Relaxed crystal structures

Hf6Fe5Cu (Immm), relaxed in r2SCAN:
{"group": "Immm", "cell": {"a": 4.481, "b": 6.247, "c": 13.44}, "sites": [["Hf", "4g", 0, 0.2454, 0], ["Hf", "8l", 0, 0.2518, 0.3313], ["Fe", "2b", 0, 0.5, 0.5], ["Fe", "4i", 0, 0, 0.1664], ["Fe", "4j", 0.5, 0, 0.3332], ["Cu", "2c", 0.5, 0.5, 0]]}

Ta5NiRu6 (Immm), relaxed in r2SCAN:
{"group": "Immm", "cell": {"a": 4.295, "b": 6.611, "c": 12.853}, "sites": [["Ta", "2a", 0, 0, 0], ["Ta", "4i", 0, 0, 0.3546], ["Ta", "4j", 0.5, 0, 0.176], ["Ni", "2d", 0.5, 0, 0.5], ["Ru", "4h", 0, 0.2709, 0.5], ["Ru", "8l", 0, 0.2386, 0.1678]]}

Hf6TcFe5 (Immm), relaxed in r2SCAN:
{"group": "Immm", "cell": {"a": 4.45, "b": 6.297, "c": 13.353}, "sites": [["Hf", "4g", 0, 0.253, 0], ["Hf", "8l", 0, 0.2486, 0.3321], ["Tc", "2b", 0, 0.5, 0.5], ["Fe", "2c", 0.5, 0.5, 0], ["Fe", "4i", 0, 0, 0.1682], ["Fe", "4j", 0.5, 0, 0.333]]}

Ta6Mo5Fe (Immm), relaxed in r2SCAN:
{"group": "Immm", "cell": {"a": 4.514, "b": 6.388, "c": 13.555}, "sites": [["Ta", "4g", 0, 0.2522, 0], ["Ta", "8l", 0, 0.2489, 0.3347], ["Mo", "2b", 0, 0.5, 0.5], ["Mo", "4i", 0, 0, 0.1666], ["Mo", "4j", 0.5, 0, 0.3352], ["Fe", "2c", 0.5, 0.5, 0]]}

Ta5Mo6Fe (Immm), relaxed in r2SCAN:
{"group": "Immm", "cell": {"a": 4.515, "b": 6.378, "c": 13.528}, "sites": [["Mo", "4g", 0, 0.2536, 0], ["Mo", "8l", 0, 0.248, 0.3358], ["Ta", "2b", 0, 0.5, 0.5], ["Ta", "4i", 0, 0, 0.167], ["Ta", "4j", 0.5, 0, 0.3356], ["Fe", "2c", 0.5, 0.5, 0]]}

Ta6Mo5Mn (Immm), relaxed in r2SCAN:
{"group": "Immm", "cell": {"a": 4.527, "b": 6.416, "c": 13.613}, "sites": [["Ta", "4g", 0, 0.2459, 0], ["Ta", "8l", 0, 0.252, 0.3323], ["Mo", "2b", 0, 0.5, 0.5], ["Mo", "4i", 0, 0, 0.1673], ["Mo", "4j", 0.5, 0, 0.3375], ["Mn", "2c", 0.5, 0.5, 0]]}
